Relaxed structures: I4/mcm Hf2Ge(101) on Cmc21 Rb2S3(100)

6 cells of Hf2Ge(101) on 2 of Rb2S3(100), with [3-1-3] along [01-1]; the film is strained by +0.1% and −4.7% in the plane and +1.4% along its normal. The learned potential PET-MAD placed the film on the substrate, for up to three pairs of terminations. DFT then relaxed up to 6 Å on each side of the interface, with the rest of the substrate held and the rest of the film rigid, and the same atoms of each slab alone.

The interface (36 Ge, 72 Hf, 40 Rb and 60 S atoms), relaxed in r2SCAN+rVV10:
208
Lattice="7.6384 10.3684 0 -7.6384 10.3684 0 0 0 44.8" pbc="T T F"
S -1.17 3.045 6.904
S -4.986 7.331 6.902
S 2.652 7.331 6.902
S -1.169 13.413 6.904
Rb 1.786 4.271 8.213
Rb -2.029 6.092 8.216
Rb 1.786 14.64 8.213
Rb -2.029 16.46 8.216
S 1.473 7.5 8.588
S -2.337 13.228 8.595
S 5.302 13.228 8.595
S 1.473 17.868 8.588
Rb 0.042 0.663 8.735
Rb -3.786 9.7 8.742
Rb 3.852 9.7 8.742
Rb 0.042 11.032 8.735
S -1.197 3.512 10.227
S -5.028 6.856 10.224
S 2.61 6.855 10.224
S -1.197 13.881 10.227
S -1.237 8.586 10.553
S -5.052 12.158 10.556
S 2.586 12.158 10.556
S -1.237 18.954 10.553
S 1.402 2.134 12.251
Rb -0.02 5.926 12.251
S -2.417 8.234 12.251
S 5.221 8.234 12.251
Rb -5.951 9.284 12.251
Rb 1.688 9.284 12.251
Rb -2.132 11.453 12.251
Rb 5.507 11.453 12.251
S 1.402 12.502 12.251
Rb -3.839 14.811 12.251
Rb 3.799 14.811 12.251
Rb -0.02 16.294 12.251
S -1.253 8.688 13.921
S 6.386 8.688 13.921
S -5.072 12.049 13.921
S 2.567 12.049 13.921
S -1.253 3.503 14.312
S 2.567 6.865 14.312
S -1.253 13.872 14.312
S 2.567 17.233 14.312
Rb -0.02 0.741 15.982
Rb 1.688 4.1 15.982
Rb -2.132 6.269 15.982
S 1.402 7.318 15.982
Rb -3.839 9.627 15.982
Rb 3.799 9.627 15.982
Rb -0.02 11.11 15.982
S -2.417 13.418 15.982
S 5.221 13.418 15.982
Rb 1.688 14.468 15.982
Rb -2.132 16.637 15.982
S 1.402 17.687 15.982
S -1.253 3.503 17.652
S 2.567 6.865 17.652
S -1.253 13.872 17.652
S 2.567 17.233 17.652
S -1.253 8.688 18.044
S 6.386 8.688 18.044
S -5.072 12.049 18.044
S 2.567 12.049 18.044
Rb -0.097 16.253 19.631
S -2.351 8.19 19.75
S 5.219 8.252 19.725
Rb -2.02 11.543 19.723
Rb 5.458 11.489 19.669
S 1.399 12.556 19.719
Rb 3.806 14.801 19.72
S 1.508 2.13 19.775
Rb 0.183 5.874 19.803
Rb -5.908 9.236 19.78
Rb 1.812 9.198 19.819
Rb -3.715 14.939 19.785
S 6.434 8.813 21.333
S -1.158 8.594 21.432
S -4.911 11.954 21.384
S 2.621 12.14 21.378
S -1.121 14.093 21.7
S 2.777 6.673 22.046
S -2.058 3.915 22.703
Rb -0.13 1.172 22.808
Rb -0.104 11.518 23.012
Rb 3.71 9.565 23.154
Rb -1.568 16.774 23.377
Rb -3.576 9.596 23.467
Rb -3.888 14.205 23.461
Rb 0.155 6.251 23.64
Rb 2.153 14.683 23.587
S 1.596 17.951 23.654
S 4.94 12.813 24.066
S -6.168 10.619 25.329
S -0.974 14.046 25.325
Hf 1.499 18.448 25.956
S -0.722 10.116 26.128
S -1.853 5.23 26.205
S 3.747 5.486 26.327
S 4.83 10.388 26.319
Hf 5.227 12.931 26.581
S 1.335 16.025 26.583
Hf -1.174 7.542 26.945
Hf 4.07 7.82 26.893
Hf -5.089 12.138 26.921
Hf 0.031 12.421 26.881
Ge 0.252 3.099 27.117
Ge 1.472 8.246 27.093
Ge 2.625 13.345 27.134
Ge -0.927 18.481 27.148
Ge -3.767 8.283 27.196
Ge -2.591 13.228 27.2
Hf -1.159 15.709 27.327
Hf -3.904 5.487 27.535
Hf 0.065 0.314 27.572
Hf 1.5 5.492 27.615
Hf 2.738 10.651 27.674
Hf -2.506 10.56 27.799
Hf -1.277 4.802 28.906
Hf 0.041 9.915 28.932
Hf 5.146 9.923 29.012
Hf -3.757 15.103 28.953
Hf 1.242 15.087 29.022
Hf -5.126 9.963 29.09
Ge -1.184 2.046 29.224
Ge -5.022 7.209 29.317
Ge 0.135 7.167 29.305
Ge 1.371 12.336 29.31
Ge -2.375 17.495 29.257
Ge -3.746 12.36 29.377
Hf 3.913 13.184 29.644
Hf 1.361 2.808 29.716
Hf -2.448 7.987 29.692
Hf 2.689 7.988 29.675
Hf -1.194 13.138 29.654
Hf 0.108 18.383 29.759
Hf 0.086 0.199 31.005
Hf -3.725 5.357 30.976
Hf 1.395 5.356 30.988
Hf -2.449 10.528 31.032
Hf 2.667 10.536 30.996
Hf -1.157 15.711 30.98
Ge -1.163 6.185 31.373
Ge 3.937 6.191 31.375
Ge -5.002 11.38 31.447
Ge 0.109 11.357 31.378
Ge 5.194 11.398 31.379
Ge 1.382 16.549 31.41
Hf -1.099 3.405 31.735
Hf 5.281 8.577 31.742
Hf -4.921 8.57 31.788
Hf 0.186 8.566 31.772
Hf -3.633 13.773 31.775
Hf 1.448 13.758 31.751
Hf 1.302 2.75 33.114
Hf -2.517 7.934 33.114
Hf 2.575 7.934 33.114
Hf -1.244 13.119 33.114
Hf 3.848 13.119 33.114
Hf 0.029 18.303 33.114
Ge -2.428 5.144 33.478
Ge 2.665 5.144 33.478
Ge -6.247 10.328 33.478
Ge -1.155 10.328 33.478
Ge 3.938 10.328 33.478
Ge 0.118 15.512 33.478
Hf 0.116 5.986 33.865
Hf -3.703 11.171 33.865
Hf 1.389 11.171 33.865
Hf 6.482 11.171 33.865
Hf -2.43 16.355 33.865
Hf 2.663 16.355 33.865
Hf -1.152 3.34 35.192
Hf -4.972 8.525 35.192
Hf 0.121 8.525 35.192
Hf 5.213 8.525 35.192
Hf -3.699 13.709 35.192
Hf 1.394 13.709 35.192
Ge 1.382 4.167 35.525
Ge -2.437 9.351 35.525
Ge 2.655 9.351 35.525
Ge -1.164 14.536 35.525
Ge 3.928 14.536 35.525
Ge 0.109 19.72 35.525
Hf -2.339 6.574 35.964
Hf 2.753 6.574 35.964
Hf -6.159 11.759 35.964
Hf -1.066 11.759 35.964
Hf 4.026 11.759 35.964
Hf 0.207 16.943 35.964
Hf 0.134 5.992 37.163
Hf -3.685 11.176 37.163
Hf 1.407 11.176 37.163
Hf 6.499 11.176 37.163
Hf -2.412 16.361 37.163
Hf 2.68 16.361 37.163
Ge 0.11 3.165 37.854
Hf -2.402 3.963 37.892
Hf 2.69 3.963 37.892
Ge -3.709 8.349 37.854
Ge 1.383 8.349 37.854
Hf -6.222 9.147 37.892
Hf -1.129 9.147 37.892
Hf 3.963 9.147 37.892
Ge -2.436 13.533 37.854
Ge 2.656 13.533 37.854
Hf 0.144 14.331 37.892
Ge -1.163 18.717 37.854

The strained slab of I4/mcm Hf2Ge(101) alone (36 Ge and 72 Hf atoms), relaxed in r2SCAN+rVV10:
108
Lattice="7.6384 10.3684 0 -7.6384 10.3684 0 0 0 24" pbc="T T F"
Ge 0.193 2.971 6.569
Hf -1.115 7.253 6.568
Hf 3.977 7.252 6.568
Ge -3.626 8.155 6.569
Ge 1.467 8.155 6.569
Hf -4.934 12.439 6.568
Hf 0.158 12.436 6.568
Hf 5.25 12.437 6.568
Ge -2.352 13.339 6.569
Ge 2.739 13.34 6.569
Hf 1.431 17.621 6.568
Ge -1.08 18.524 6.569
Hf -3.618 5.329 7.273
Hf 1.475 5.329 7.273
Hf -7.437 10.513 7.273
Hf -2.345 10.513 7.273
Hf 2.748 10.513 7.273
Hf -1.072 15.697 7.273
Hf -1.151 4.724 8.476
Hf -4.97 9.908 8.476
Hf 0.122 9.908 8.476
Hf 5.215 9.908 8.476
Hf -3.697 15.092 8.476
Hf 1.396 15.092 8.476
Ge -1.045 1.949 8.906
Ge -4.864 7.133 8.906
Ge 0.228 7.133 8.906
Ge -3.591 12.317 8.906
Ge 1.502 12.317 8.906
Ge -2.318 17.501 8.906
Hf 1.488 2.774 9.233
Hf -2.331 7.959 9.233
Hf 2.761 7.958 9.233
Hf -1.058 13.143 9.233
Hf 4.034 13.143 9.233
Hf 0.215 18.327 9.233
Hf -3.614 5.307 10.57
Hf 1.478 5.307 10.571
Hf -7.433 10.492 10.57
Hf -2.341 10.492 10.571
Hf 2.751 10.491 10.571
Hf -1.068 15.676 10.57
Ge -1.064 6.148 10.94
Ge 4.029 6.148 10.94
Ge -4.883 11.332 10.94
Ge 0.21 11.332 10.94
Ge 5.302 11.332 10.94
Ge 1.483 16.517 10.94
Hf -0.995 3.352 11.34
Hf -4.815 8.536 11.34
Hf 0.278 8.536 11.341
Hf 5.37 8.536 11.341
Hf -3.542 13.72 11.341
Hf 1.551 13.72 11.34
Hf 1.405 2.721 12.674
Hf -2.414 7.905 12.674
Hf 2.679 7.905 12.674
Hf -1.141 13.09 12.674
Hf 3.952 13.09 12.674
Hf 0.133 18.274 12.674
Ge -2.324 5.115 13.039
Ge 2.768 5.115 13.039
Ge -6.144 10.299 13.039
Ge -1.051 10.299 13.039
Ge 4.041 10.299 13.039
Ge 0.222 15.483 13.039
Hf 0.22 5.957 13.425
Hf -3.599 11.142 13.425
Hf 1.493 11.142 13.425
Hf 6.585 11.142 13.425
Hf -2.326 16.326 13.425
Hf 2.766 16.326 13.425
Hf -1.049 3.311 14.752
Hf -4.868 8.496 14.752
Hf 0.224 8.496 14.752
Hf 5.316 8.496 14.752
Hf -3.595 13.68 14.752
Hf 1.497 13.68 14.752
Ge 1.486 4.138 15.085
Ge -2.334 9.322 15.085
Ge 2.759 9.322 15.085
Ge -1.061 14.507 15.085
Ge 4.032 14.507 15.085
Ge 0.213 19.691 15.085
Hf -2.236 6.545 15.524
Hf 2.856 6.546 15.524
Hf -6.055 11.73 15.524
Hf -0.963 11.73 15.524
Hf 4.129 11.73 15.524
Hf 0.31 16.914 15.524
Hf 0.238 5.963 16.724
Hf -3.582 11.147 16.724
Hf 1.511 11.147 16.724
Hf 6.603 11.147 16.724
Hf -2.309 16.332 16.724
Hf 2.784 16.332 16.724
Ge 0.214 3.136 17.414
Ge -3.606 8.32 17.414
Ge 1.487 8.32 17.414
Ge -2.333 13.504 17.414
Ge 2.76 13.504 17.414
Ge -1.059 18.688 17.414
Hf -2.299 3.934 17.452
Hf 2.793 3.934 17.452
Hf -6.118 9.118 17.452
Hf -1.026 9.118 17.452
Hf 4.066 9.118 17.452
Hf 0.247 14.302 17.452
